Relaxed point defects in Sc3IrO6 (R-3)

Each is one defect in a periodic cell, named by the atoms that it adds and removes. Nearby atoms may have rearranged, and its site needn't be the most stable one. Unless it was free, the lattice is the bulk crystal's, which may come from another functional.

Sc in place of one Ir atom (Ir7O48Sc25, charge -1, atomic moments summing to 1 μB), relaxed in r2SCAN:
80
Lattice="0 0 -10.3667 -8.8506 5.1099 -3.4556 8.8506 5.1099 -3.4556" pbc="T T T"
O 0.545 8.814 -15.901
Sc -1.425 8.511 -15.147
O 2.611 7.823 -14.522
Ir -0.005 5.12 -13.828
O 3.512 4.458 -13.24
O -5.254 4.193 -13.092
O -1.074 8.75 -13.13
O 0.575 3.677 -12.49
O 7.301 5.324 -12.487
Sc -3.61 5.589 -12.454
Sc 5.169 5.616 -12.536
O 0.94 6.355 -12.491
Sc 2.268 7.992 -12.495
O -1.489 5.309 -12.409
Ir -4.43 2.564 -12.099
Ir 4.421 2.564 -12.1
Sc -1.355 3.372 -11.693
Sc -6.691 4.799 -11.688
Sc 2.16 4.794 -11.723
O -5.384 6.462 -11.727
O 3.46 6.47 -11.692
Sc -0.806 7.148 -11.693
O -2.9 7.454 -11.72
O 2.591 2.75 -11.064
O 5.44 4.098 -11.067
O 0.754 8.574 -11.058
O -3.372 4.012 -11.049
O -1.036 3.621 -9.666
O -7.04 4.944 -9.671
O 1.803 4.975 -9.669
O -0.769 6.763 -9.671
Sc 2.242 2.896 -9.054
O 0.931 1.229 -9.012
Sc -3.054 4.273 -9.033
Sc 5.764 4.268 -9.049
O -3.835 6.241 -9.031
O 4.992 6.24 -9.019
O 2.911 7.901 -8.997
Sc 0.818 8.191 -9.044
Ir -0.005 5.119 -8.644
O -2.921 2.338 -8.291
O -5.002 3.998 -8.269
O 3.825 3.998 -8.256
Sc 3.043 5.965 -8.255
O -0.941 9.009 -8.277
Sc -0.827 2.047 -8.243
Sc -5.774 5.971 -8.238
Sc -2.251 7.342 -8.234
O 0.759 3.474 -7.617
O -1.812 5.263 -7.619
O 7.03 5.295 -7.616
O 1.026 6.616 -7.622
Ir -4.43 2.565 -6.915
Ir 4.421 2.565 -6.916
O -0.764 1.664 -6.229
O -5.449 6.14 -6.22
O 3.362 6.227 -6.239
O -2.599 7.489 -6.224
O 2.89 2.785 -5.568
Sc 0.796 3.091 -5.595
O -3.469 3.769 -5.596
O 5.374 3.777 -5.56
Sc -2.169 5.445 -5.565
Sc 6.682 5.44 -5.6
Sc 1.345 6.866 -5.596
Sc -0.005 0.009 -5.188
O 1.479 4.93 -4.879
Sc -2.277 2.247 -4.793
O -0.95 3.884 -4.796
Sc -5.178 4.622 -4.751
Sc 3.6 4.65 -4.834
O -7.31 4.914 -4.802
O -0.585 6.562 -4.797
O 1.065 1.489 -4.158
O 5.244 6.045 -4.195
O -3.521 5.78 -4.048
O -2.621 2.416 -2.766
Sc 1.416 1.728 -2.141
O -0.555 1.425 -1.388
Ir -0.004 0.009 -0.006

Sc in place of one Ir atom (Ir7O48Sc25), loosely relaxed in r2SCAN:
80
Lattice="0 0 -10.3667 -8.8506 5.1099 -3.4556 8.8506 5.1099 -3.4556" pbc="T T T"
O 0.576 8.797 -15.916
Sc -1.38 8.498 -15.142
O 2.618 7.818 -14.518
Ir -0.002 5.113 -13.823
O -5.193 4.201 -13.126
O 3.66 4.202 -13.125
O -1.062 8.738 -13.127
O 0.58 3.686 -12.466
O -1.531 5.313 -12.471
O 7.327 5.324 -12.458
Sc -3.623 5.618 -12.5
Sc 5.235 5.621 -12.496
O 0.956 6.327 -12.476
Sc 2.275 7.987 -12.489
Sc -1.368 3.387 -11.694
Sc -6.67 4.779 -11.687
Sc 2.175 4.784 -11.691
O -5.372 6.449 -11.723
O 3.485 6.442 -11.717
Sc -0.801 7.135 -11.7
O -2.898 7.447 -11.717
O 2.618 2.715 -11.065
O -3.384 4.041 -11.067
O 5.457 4.045 -11.063
O 0.754 8.56 -11.062
O -1.043 3.629 -9.67
O -7.036 4.935 -9.672
O 1.806 4.952 -9.669
O -0.775 6.751 -9.673
O 0.943 1.217 -9.005
Sc 2.248 2.878 -9.041
Sc -3.055 4.278 -9.046
Sc 5.775 4.26 -9.034
O -3.837 6.241 -9.017
O 4.996 6.232 -9.019
O 2.899 7.876 -9.008
Sc 0.802 8.164 -9.047
Ir -0.001 5.112 -8.639
O -2.902 2.349 -8.272
O -4.999 3.994 -8.26
O 3.834 3.983 -8.262
O -0.947 9.008 -8.274
Sc -0.806 2.06 -8.232
Sc 3.052 5.947 -8.234
Sc -5.777 5.965 -8.245
Sc -2.251 7.346 -8.239
O 0.771 3.474 -7.606
O -1.808 5.273 -7.611
O 7.032 5.29 -7.607
O 1.039 6.596 -7.609
Ir -4.427 2.557 -6.912
Ir 4.424 2.557 -6.911
O -0.758 1.664 -6.219
O -5.461 6.18 -6.216
O 3.38 6.183 -6.212
O -2.621 7.51 -6.214
O 2.894 2.778 -5.562
Sc 0.797 3.091 -5.579
O -3.488 3.783 -5.562
O 5.369 3.775 -5.556
Sc -2.177 5.442 -5.589
Sc 6.667 5.445 -5.592
Sc 1.364 6.837 -5.585
Sc -0.002 0.003 -5.184
Sc -2.277 2.239 -4.791
O -0.959 3.899 -4.804
Sc -5.238 4.604 -4.782
Sc 3.62 4.606 -4.779
O -7.33 4.901 -4.822
O 1.527 4.911 -4.808
O -0.583 6.539 -4.813
O 1.058 1.487 -4.152
O -3.663 6.022 -4.154
O 5.19 6.023 -4.153
O -2.622 2.406 -2.762
Sc 1.377 1.727 -2.137
Ir -4.427 2.557 -1.729
Ir 4.424 2.557 -1.729
O -0.579 1.428 -1.364
Ir -0.001 0.002 -0.001

One interstitial Ir atom (Ir9O48Sc24, charge +1), loosely relaxed in r2SCAN:
81
Lattice="0 0 -10.3667 -8.8506 5.1099 -3.4556 8.8506 5.1099 -3.4556" pbc="T T T"
O 0.524 8.67 -16.179
Ir -4.39 7.679 -15.543
Sc -1.386 8.487 -15.078
O 2.626 7.705 -14.468
Ir 1.178 9.204 -14.285
Ir 0.026 5.106 -13.765
O 3.66 4.191 -13.127
O -1.155 8.732 -12.995
Sc -6.594 5.097 -12.718
O 7.299 5.3 -12.486
Sc -3.555 5.623 -12.529
Sc 5.232 5.582 -12.508
O 0.586 3.658 -12.424
O -1.501 5.321 -12.433
O 0.962 6.325 -12.383
Sc 2.322 7.92 -12.283
O -5.385 6.479 -11.89
Sc -1.383 3.381 -11.686
Sc 2.183 4.753 -11.683
O -2.917 7.434 -11.692
O 3.523 6.368 -11.641
Sc -0.809 7.144 -11.628
O 2.665 2.726 -11.053
O -3.382 4.032 -11.099
O 5.483 4.037 -11.037
O 0.693 8.588 -10.97
Ir -4.47 7.632 -10.398
Ir 4.468 7.637 -10.361
O -1.068 3.628 -9.67
O 1.808 4.983 -9.663
O -0.741 6.738 -9.62
O 0.824 1.468 -9.318
O -7.005 4.915 -9.223
Sc -3.032 4.265 -9.079
O -3.804 6.223 -9.071
O 2.884 7.874 -9.055
Sc 2.211 3.004 -9.024
Sc 5.739 4.266 -9.01
O 5.002 6.24 -8.974
Sc 0.791 8.157 -8.969
Ir -0.002 5.087 -8.625
Ir 8.818 5.112 -8.565
O -2.888 2.319 -8.269
O -0.987 8.993 -8.295
Sc -0.824 2.057 -8.215
O -4.903 3.991 -8.227
O 3.809 4.015 -8.217
Sc -5.664 5.997 -8.179
Sc 3.056 5.971 -8.216
Sc -2.256 7.324 -8.226
O 0.729 3.441 -7.557
O -1.804 5.266 -7.616
O 7.011 5.287 -7.611
O 1.046 6.555 -7.6
O -0.778 1.637 -6.171
O -5.452 6.22 -6.198
O 3.367 6.161 -6.194
O -2.581 7.507 -6.213
O 2.872 2.747 -5.555
O 5.333 3.726 -5.588
O -3.372 3.771 -5.646
Sc -2.1 5.445 -5.593
Sc 6.605 5.429 -5.609
Sc 1.355 6.742 -5.561
Sc 0.793 3.031 -5.54
Ir 4.405 7.655 -5.183
Sc -5.102 4.565 -4.962
Sc -2.247 2.239 -4.752
Sc 3.604 4.575 -4.776
O 1.525 4.851 -4.777
O -0.931 3.892 -4.738
O -0.573 6.532 -4.737
O -7.225 4.917 -4.647
O -3.602 6.029 -4.198
O 5.149 6.007 -4.153
O 0.991 1.468 -4.078
Ir 8.75 5.138 -3.525
O -4.938 4.12 -2.966
O -2.655 2.377 -2.744
Sc 1.368 1.731 -2.081
O -0.626 1.419 -1.42

One interstitial Ir atom (Ir9O48Sc24, charge -1), loosely relaxed in r2SCAN:
81
Lattice="0 0 -10.3667 -8.8506 5.1099 -3.4556 8.8506 5.1099 -3.4556" pbc="T T T"
O 0.585 8.75 -15.934
Sc -1.634 8.392 -15.466
O 2.738 7.869 -14.535
Ir -8.841 5.108 -13.787
Ir 0.003 5.141 -13.813
Ir 0.148 9.124 -13.763
O -1.53 8.087 -13.506
O -5.105 4.207 -13.119
O 3.631 4.211 -13.131
O 7.265 5.325 -12.531
Sc -3.54 5.67 -12.518
Sc 5.189 5.699 -12.507
Sc 2.229 8.027 -12.508
O 0.586 3.753 -12.384
O -1.499 5.334 -12.447
O 0.989 6.307 -12.421
Sc -1.334 3.415 -11.652
Sc -6.58 4.808 -11.74
O -5.321 6.465 -11.74
O 3.459 6.494 -11.721
Sc -0.725 7.239 -11.749
Sc 2.206 4.812 -11.644
O -2.873 7.462 -11.625
O -3.346 4.064 -11.069
O 5.325 4.141 -11.149
O 2.66 2.762 -11
O 0.835 8.618 -10.912
Ir 4.424 7.662 -10.345
O -0.713 6.735 -9.68
O -1.025 3.569 -9.622
O 1.854 4.959 -9.613
O -7.039 5.136 -9.644
Sc 5.835 4.217 -9.113
O 0.984 1.235 -9.027
Sc 2.274 2.909 -8.984
Sc -3.079 4.244 -9.04
O -3.877 6.205 -9.028
O 5.048 6.216 -9.028
O 2.916 7.853 -8.969
Sc 0.818 8.151 -8.955
Ir 0.022 5.082 -8.629
Sc -2.257 7.284 -8.36
O 3.907 3.987 -8.267
Sc -0.774 1.989 -8.167
O -2.876 2.348 -8.214
O -5.021 4.008 -8.231
Sc 3.111 5.943 -8.201
Sc -5.785 6.015 -8.155
O -0.957 8.953 -8.17
O -1.806 5.217 -7.663
O 0.772 3.447 -7.577
O 6.981 5.19 -7.557
O 1.082 6.546 -7.574
Ir 4.436 2.564 -6.896
O -2.801 7.334 -6.388
O -5.432 6.117 -6.151
O 3.423 6.188 -6.188
O -0.715 1.683 -6.097
O 2.914 2.795 -5.559
Sc -2.186 5.352 -5.646
Sc 0.814 3.112 -5.518
O -3.456 3.709 -5.516
O 5.387 3.771 -5.542
Sc 6.713 5.423 -5.537
Sc 1.378 6.823 -5.537
O -0.597 6.436 -4.996
Ir 0.055 0.14 -4.846
Sc -5.203 4.563 -4.759
Sc 3.636 4.598 -4.775
O 1.561 4.922 -4.768
Sc -2.23 2.19 -4.732
O -0.958 3.893 -4.748
O -7.28 4.888 -4.721
O -3.653 6.02 -4.184
O 5.208 6.016 -4.159
O 1.208 1.827 -3.954
O -2.52 2.374 -2.726
Sc 1.406 1.757 -2.006
Ir -4.355 2.559 -1.731
Ir 4.39 2.554 -1.745
O -0.552 1.432 -1.301

One interstitial Ir atom (Ir9O48Sc24, charge -3), loosely relaxed in r2SCAN:
81
Lattice="0 0 -10.3667 -8.8506 5.1099 -3.4556 8.8506 5.1099 -3.4556" pbc="T T T"
Sc -1.295 8.497 -15.297
O 2.701 7.751 -14.589
Ir 0.026 5.176 -13.768
Ir 0.343 9.357 -13.4
O -1.413 8.409 -13.298
O -5.097 4.154 -13.156
O 3.65 4.187 -13.166
Sc 2.319 8.043 -12.619
O 7.307 5.357 -12.521
Sc -3.575 5.592 -12.504
Sc 5.233 5.634 -12.545
O 0.585 3.709 -12.449
O -1.489 5.349 -12.422
O 0.978 6.356 -12.31
Sc -6.688 4.747 -11.804
O -5.342 6.458 -11.841
Sc 2.2 4.787 -11.704
O 3.507 6.44 -11.742
Sc -0.761 7.292 -11.668
O -2.911 7.374 -11.698
Sc -1.339 3.408 -11.645
O 5.379 4.096 -11.188
O 2.616 2.709 -11.1
O -3.353 4.01 -11.05
O 0.468 8.86 -10.687
Ir 0.012 0.017 -10.366
Ir -4.419 7.64 -10.399
Ir 4.415 7.65 -10.358
O -6.641 5.071 -9.807
O 1.8 4.906 -9.68
O -1.057 3.539 -9.6
O -0.71 6.714 -9.61
O 0.943 1.247 -9.057
Sc 2.227 2.854 -9.076
Sc 5.668 4.147 -9.146
O -3.753 6.201 -9.088
O 4.959 6.187 -9.054
Sc -3.026 4.228 -9.022
O 2.876 7.86 -8.997
Sc 0.79 8.191 -8.863
Ir 0.002 5.035 -8.623
O 3.779 3.949 -8.259
Sc 3.045 5.913 -8.25
Sc -5.673 6.007 -8.284
Sc -2.233 7.307 -8.256
O -2.88 2.31 -8.202
O -4.956 3.989 -8.234
Sc -0.784 1.969 -8.106
O -0.995 8.972 -8.149
O 0.771 3.392 -7.574
O 6.656 4.984 -7.611
O -1.798 5.216 -7.589
O 1.075 6.454 -7.6
O -2.642 7.449 -6.253
O -5.394 6.1 -6.209
O 3.429 6.158 -6.248
O -0.821 1.784 -6.014
O 0.7 8.63 -5.925
O 2.933 2.846 -5.628
Sc -2.17 5.419 -5.572
Sc 6.782 5.42 -5.637
Sc 1.392 6.788 -5.575
Sc 0.794 3.111 -5.517
O 5.386 3.709 -5.541
O -3.468 3.753 -5.55
Ir -4.436 7.648 -5.221
Ir 4.489 7.626 -5.205
O -0.559 6.509 -4.868
Sc -5.209 4.588 -4.793
Sc 3.665 4.597 -4.814
O 1.565 4.895 -4.753
Sc -2.349 2.184 -4.702
O -0.952 3.972 -4.714
O -7.264 4.939 -4.727
Ir -0.267 0.517 -4.379
O 1.404 1.683 -4.171
O -3.65 6.021 -4.16
O 5.236 5.979 -4.188
O -2.539 2.397 -2.709
Sc 1.316 1.698 -2.166
O -0.588 1.521 -1.182

One interstitial Ir atom (Ir9O48Sc24, charge -2, atomic moments summing to 0.9 μB), loosely relaxed in r2SCAN:
81
Lattice="0 0 -10.3667 -8.8506 5.1099 -3.4556 8.8506 5.1099 -3.4556" pbc="T T T"
Ir 0.006 10.214 -17.225
O 0.535 8.847 -15.728
Sc -1.549 8.442 -15.32
O 2.717 7.827 -14.617
O -1.461 8.252 -13.358
Ir 0.221 9.359 -13.446
O -5.083 4.209 -13.15
O 3.624 4.204 -13.142
Sc 2.324 8.029 -12.584
O 0.589 3.709 -12.456
O -1.499 5.31 -12.475
O 7.257 5.336 -12.533
Sc -3.543 5.653 -12.533
Sc 5.192 5.673 -12.499
O 1.022 6.283 -12.483
Sc -6.567 4.826 -11.757
O -5.307 6.492 -11.798
Sc -1.324 3.409 -11.682
Sc 2.197 4.803 -11.67
O 3.475 6.461 -11.708
Sc -0.708 7.152 -11.726
O -2.894 7.411 -11.637
O 2.631 2.736 -11.06
O -3.351 4.059 -11.088
O 5.346 4.115 -11.133
Ir -0.262 9.674 -10.974
O 1.249 8.421 -10.859
O -6.774 5.11 -9.786
O -1.014 3.63 -9.661
O 1.843 4.965 -9.641
O -0.705 6.724 -9.645
Sc 5.793 4.203 -9.085
Sc -3.061 4.29 -9.064
O 4.995 6.209 -9.063
O 0.97 1.238 -9.033
Sc 2.262 2.894 -9.036
O -3.846 6.242 -9.028
O 2.977 7.853 -8.894
Sc 0.865 8.138 -8.922
Ir 0.034 5.092 -8.618
O -2.924 2.371 -8.304
O -4.955 4.016 -8.253
O 3.87 3.975 -8.278
Sc -2.244 7.332 -8.336
Sc -0.804 2.037 -8.213
Sc 3.103 5.925 -8.202
Sc -5.811 5.997 -8.221
O -0.949 9.025 -8.242
O -1.795 5.254 -7.653
O 0.822 3.444 -7.61
O 6.773 5.308 -7.56
O 1.069 6.561 -7.537
Ir -4.426 2.563 -6.908
Ir 4.423 2.563 -6.91
O -0.886 1.845 -6.258
O -2.714 7.432 -6.337
O -5.444 6.138 -6.184
O 3.425 6.17 -6.195
O 2.892 2.798 -5.578
Sc 0.749 3.006 -5.568
O -3.461 3.77 -5.572
Sc -2.17 5.397 -5.646
O 5.361 3.775 -5.53
Sc 6.613 5.486 -5.505
Sc 1.361 6.826 -5.521
O -0.601 6.495 -4.93
Sc -2.264 2.225 -4.829
O -0.962 3.914 -4.775
Sc -5.195 4.599 -4.782
Sc 3.585 4.577 -4.787
O 1.519 4.898 -4.831
O -7.266 4.902 -4.693
O -3.629 6.043 -4.192
O 1.169 1.65 -4.082
O 5.15 6.033 -4.142
Ir 0.007 5.127 -3.474
O -2.512 2.421 -2.745
Sc 1.39 1.718 -2.123
Ir -4.357 2.561 -1.767
Ir 4.398 2.559 -1.758
O -0.553 1.406 -1.307

One interstitial Ir atom (Ir9O48Sc24, atomic moments summing to 0.9 μB), loosely relaxed in r2SCAN:
81
Lattice="0 0 -10.3667 -8.8506 5.1099 -3.4556 8.8506 5.1099 -3.4556" pbc="T T T"
O 0.599 8.783 -15.887
Sc -1.664 8.403 -15.476
O 2.72 7.871 -14.522
Ir -8.839 5.106 -13.784
Ir 0.006 5.152 -13.814
Ir 0.106 9.087 -13.737
O -1.553 8.074 -13.496
O -5.102 4.206 -13.127
O 3.626 4.214 -13.128
O 7.268 5.323 -12.524
Sc -3.539 5.667 -12.523
Sc 5.189 5.704 -12.506
Sc 2.265 8.009 -12.483
O 0.581 3.748 -12.402
O -1.498 5.326 -12.445
O 0.984 6.323 -12.416
Ir -4.365 2.557 -12.095
Sc -6.54 4.816 -11.755
Sc -1.339 3.401 -11.657
O -5.318 6.47 -11.747
O 3.465 6.487 -11.703
Sc -0.753 7.193 -11.714
Sc 2.197 4.811 -11.644
O -2.878 7.457 -11.61
O -3.349 4.06 -11.072
O 5.322 4.142 -11.141
O 2.651 2.761 -11.003
O 0.837 8.648 -10.914
O -7.014 5.071 -9.661
O -0.705 6.738 -9.676
O -1.019 3.571 -9.63
O 1.85 4.96 -9.615
Sc 5.797 4.211 -9.107
O 0.983 1.221 -9.006
Sc 2.263 2.909 -8.989
Sc -3.067 4.245 -9.044
O -3.871 6.205 -9.033
O 5.058 6.212 -9.012
O 2.92 7.86 -8.967
Sc 0.826 8.157 -8.949
Ir 0.022 5.084 -8.63
Sc -2.255 7.286 -8.357
O 3.893 3.985 -8.263
Sc -0.777 2.003 -8.175
O -2.872 2.35 -8.21
O -5.005 4.006 -8.217
Sc 3.109 5.946 -8.207
Sc -5.765 6.008 -8.162
O -0.955 8.958 -8.176
O -1.803 5.223 -7.66
O 0.765 3.451 -7.576
O 7.046 5.182 -7.574
O 1.078 6.554 -7.58
Ir -4.416 2.55 -6.879
Ir 4.427 2.563 -6.893
O -2.811 7.342 -6.389
O -5.445 6.137 -6.161
O 3.423 6.185 -6.193
O -0.704 1.679 -6.092
O 2.905 2.79 -5.55
Sc -2.174 5.366 -5.641
Sc 1.396 6.822 -5.565
Sc 0.82 3.133 -5.527
O -3.451 3.723 -5.519
O 5.386 3.771 -5.549
Sc 6.699 5.415 -5.534
O -0.58 6.472 -4.99
Ir 0.077 0.128 -4.885
Sc -5.201 4.577 -4.769
Sc 3.636 4.598 -4.773
O 1.561 4.937 -4.77
Sc -2.231 2.21 -4.735
O -0.953 3.905 -4.749
O -7.284 4.898 -4.727
O -3.65 6.027 -4.186
O 5.204 6.019 -4.157
O 1.163 1.771 -3.985
O -2.54 2.358 -2.729
Sc 1.405 1.764 -2.013
Ir 4.384 2.559 -1.741
O -0.549 1.413 -1.319

One interstitial Ir atom (Ir9O48Sc24, charge +4, atomic moments summing to 1 μB), loosely relaxed in r2SCAN:
81
Lattice="0 0 -10.3667 -8.8506 5.1099 -3.4556 8.8506 5.1099 -3.4556" pbc="T T T"
O 0.586 8.859 -15.807
Sc -1.64 8.266 -15.2
O 2.649 7.827 -14.487
O 3.631 4.214 -13.086
O -0.987 8.865 -13.135
Sc -3.551 5.681 -12.581
O 0.575 3.683 -12.478
O -1.517 5.34 -12.495
Sc 5.167 5.639 -12.451
O 0.919 6.33 -12.495
Sc 2.247 7.931 -12.467
O 7.363 5.293 -12.351
Ir 4.385 2.558 -12.086
O -2.854 7.499 -11.758
Sc -1.382 3.413 -11.742
Sc -6.337 4.683 -11.746
Sc 2.139 4.78 -11.657
O -5.337 6.449 -11.747
O 3.448 6.445 -11.694
Sc -0.8 7.123 -11.647
O -3.418 4.086 -11.13
O 2.607 2.718 -11.005
O 5.436 4.019 -11.036
O 0.749 8.581 -11.019
Ir -0.004 0.01 -10.333
O -1.058 3.759 -9.748
O -7.184 4.957 -9.679
O -0.747 6.762 -9.663
O 1.819 4.98 -9.629
Sc -3.149 4.32 -9.126
Sc 2.284 2.934 -8.992
Sc 5.725 4.319 -9.015
O -3.864 6.252 -9.048
O 5.006 6.27 -9.041
O 2.888 7.893 -9.022
Sc 0.812 8.168 -8.975
O 0.885 1.21 -8.897
Ir 0.007 5.152 -8.629
O -2.921 2.391 -8.294
Sc -0.891 2.41 -8.281
O -5.07 4.021 -8.295
Sc -2.266 7.333 -8.288
O 3.84 4.022 -8.239
Sc -5.765 5.987 -8.193
Sc 3.055 5.989 -8.203
O -0.943 9.016 -8.21
O -1.832 5.23 -7.674
O 0.748 3.512 -7.576
O 7.036 5.286 -7.567
Ir -0.004 0.012 -7.497
O 1.038 6.612 -7.549
Ir -4.452 2.582 -6.932
Ir 4.447 2.575 -6.934
O -2.728 7.443 -6.296
O -0.697 1.544 -6.223
O -5.483 6.21 -6.208
O 3.384 6.164 -6.175
Sc -2.166 5.352 -5.668
O 2.914 2.762 -5.584
Sc 0.864 3.109 -5.557
O -3.48 3.764 -5.587
O 5.375 3.783 -5.569
Sc 6.656 5.439 -5.522
Sc 1.385 6.783 -5.536
Ir 4.442 7.644 -5.174
Ir -0.006 0.01 -4.955
O -0.945 3.838 -4.84
Sc -5.216 4.611 -4.833
O -7.337 4.912 -4.756
O 1.546 4.892 -4.782
O -0.611 6.517 -4.835
Sc -2.301 2.251 -4.733
Sc 3.646 4.594 -4.747
O -3.615 6.036 -4.219
O 1.048 1.487 -4.11
O 5.196 6.022 -4.094
Ir -0.01 5.091 -3.475
O -5.082 4.154 -2.842
O -2.634 2.384 -2.75
Sc 1.371 1.747 -2.066
O -0.582 1.427 -1.303

One Ir vacancy (Ir7O48Sc24, charge -1), loosely relaxed in r2SCAN:
79
Lattice="0 0 -10.3667 -8.8506 5.1099 -3.4556 8.8506 5.1099 -3.4556" pbc="T T T"
O 0.598 8.694 -15.915
Sc -1.272 8.585 -15.199
O 2.664 7.764 -14.516
Ir -0.012 5.048 -13.761
O -5.164 4.208 -13.116
O 3.644 4.167 -13.111
O -1.037 8.73 -13.12
Sc -3.648 5.634 -12.488
Sc 5.248 5.6 -12.472
Sc 2.249 7.97 -12.525
O 0.527 3.544 -12.384
O -1.524 5.344 -12.394
O 7.241 5.324 -12.415
O 0.902 6.308 -12.421
Sc -6.802 4.811 -11.824
Sc -1.422 3.464 -11.694
Sc 2.145 4.752 -11.689
O 3.441 6.422 -11.704
O -5.35 6.463 -11.724
O -2.884 7.465 -11.702
Sc -0.79 7.237 -11.621
O 2.664 2.709 -11.072
O -3.404 4.051 -11.058
O 5.417 4.003 -11.045
O 0.802 8.601 -11.031
Ir -4.42 7.665 -10.362
Ir 4.413 7.653 -10.383
O -1.052 3.634 -9.685
O -7.068 4.92 -9.72
O 1.779 4.952 -9.671
O -0.798 6.996 -9.53
Sc 5.767 4.257 -9.08
O 0.989 1.289 -8.994
Sc 2.226 2.86 -9.04
Sc -3.059 4.233 -9.028
O -3.86 6.207 -9.025
O 4.986 6.233 -9.021
O 2.914 7.844 -9.002
Sc 0.881 8.355 -8.936
Ir -8.846 5.108 -8.65
Ir -0.026 5.18 -8.65
O -0.782 9.655 -8.396
Sc -0.784 1.93 -8.341
O -2.922 2.349 -8.288
O -5.028 3.964 -8.292
Sc -5.838 5.915 -8.271
O 3.843 3.987 -8.244
Sc 3.025 5.933 -8.232
Sc -2.361 7.27 -8.213
O 7.007 5.281 -7.669
O 0.733 3.566 -7.625
O -1.836 5.275 -7.605
O 1.027 6.631 -7.609
O -0.742 1.635 -6.261
O -5.403 6.174 -6.277
O 3.396 6.15 -6.202
O -2.551 7.523 -6.207
Sc 6.462 5.51 -5.703
O 2.888 2.754 -5.576
Sc 0.798 3.053 -5.631
O -3.421 3.758 -5.614
Sc -2.136 5.443 -5.562
Sc 1.347 6.836 -5.558
O 5.373 3.754 -5.502
Ir -4.398 7.647 -5.197
Sc -2.225 2.216 -4.852
O -0.928 3.864 -4.796
Sc -5.163 4.581 -4.789
O -7.119 4.901 -4.774
O 1.508 4.857 -4.761
Sc 3.577 4.579 -4.74
O -0.568 6.486 -4.73
O 1.062 1.471 -4.154
O -3.619 6.007 -4.152
O 5.124 6.021 -4.137
O -2.577 2.45 -2.779
Sc 1.444 1.591 -2.09
Ir -4.425 2.558 -1.732
O -0.557 0.933 -1.494

One Ir vacancy (Ir7O48Sc24, charge +1), loosely relaxed in r2SCAN:
79
Lattice="0 0 -10.3667 -8.8506 5.1099 -3.4556 8.8506 5.1099 -3.4556" pbc="T T T"
O 0.577 8.78 -15.911
Ir -4.393 7.67 -15.548
Sc -1.42 8.463 -15.433
O 2.631 7.783 -14.54
O -5.133 4.175 -13.117
O 3.671 4.203 -13.123
O 0.933 6.295 -12.57
O 0.574 3.676 -12.459
O -1.519 5.256 -12.473
O 7.296 5.326 -12.504
Sc -3.59 5.63 -12.514
Sc 5.186 5.63 -12.483
Sc 2.209 8.078 -12.484
O -2.713 7.535 -11.862
O -5.341 6.484 -11.809
Sc -1.368 3.355 -11.687
Sc -6.636 4.772 -11.675
Sc 2.16 4.792 -11.698
O 3.455 6.445 -11.688
Sc -0.713 7.009 -11.551
O 2.662 2.737 -11.069
O -3.373 4.013 -11.085
O 0.728 8.376 -11.06
O 5.604 4.01 -11.04
Ir -4.347 7.674 -10.472
Ir 4.401 7.66 -10.335
O -1.054 3.582 -9.668
O -6.889 4.926 -9.734
O 1.751 4.922 -9.665
O -0.771 6.633 -9.616
O 0.934 1.188 -9.055
Sc 2.195 2.857 -9.068
Sc -3.11 4.248 -9.054
O 7.914 5.186 -9.05
O -3.845 6.219 -9.115
Sc 0.815 8.171 -9.076
Sc 5.603 4.31 -9.049
O 4.949 6.244 -8.952
O 2.888 7.882 -8.973
Ir -0.026 5.03 -8.581
Sc -0.828 2.026 -8.306
O 3.769 3.994 -8.278
Sc -5.862 5.945 -8.277
Sc -2.284 7.292 -8.32
O -0.959 8.959 -8.29
O -2.912 2.326 -8.237
O -5.008 3.981 -8.209
Sc 2.969 5.959 -8.211
O 7.12 5.257 -7.804
O 0.678 3.336 -7.56
O -1.86 5.222 -7.616
O 0.998 6.566 -7.582
Ir -0.014 10.187 -6.926
O -2.648 7.477 -6.312
O -5.424 6.192 -6.191
O 3.37 6.157 -6.203
O -0.883 1.457 -6.13
O 2.98 2.769 -5.695
O 5.404 3.8 -5.653
Sc -2.179 5.413 -5.602
Sc 0.862 3.013 -5.514
O -3.519 3.801 -5.546
Sc 6.704 5.419 -5.517
Sc 1.368 6.806 -5.546
Ir 4.438 7.628 -5.183
O -0.972 3.842 -4.896
Sc -2.36 2.321 -4.751
Sc -5.256 4.626 -4.758
Sc 3.638 4.579 -4.798
O -7.336 4.898 -4.813
O 1.54 4.856 -4.813
O -0.626 6.575 -4.739
O -3.643 6.026 -4.161
O 1.183 1.62 -4.129
O 5.229 5.982 -4.146
Ir -0.017 5.056 -3.489
O -2.607 2.311 -2.767
Sc 1.405 1.732 -2.176
O -0.56 1.408 -1.356
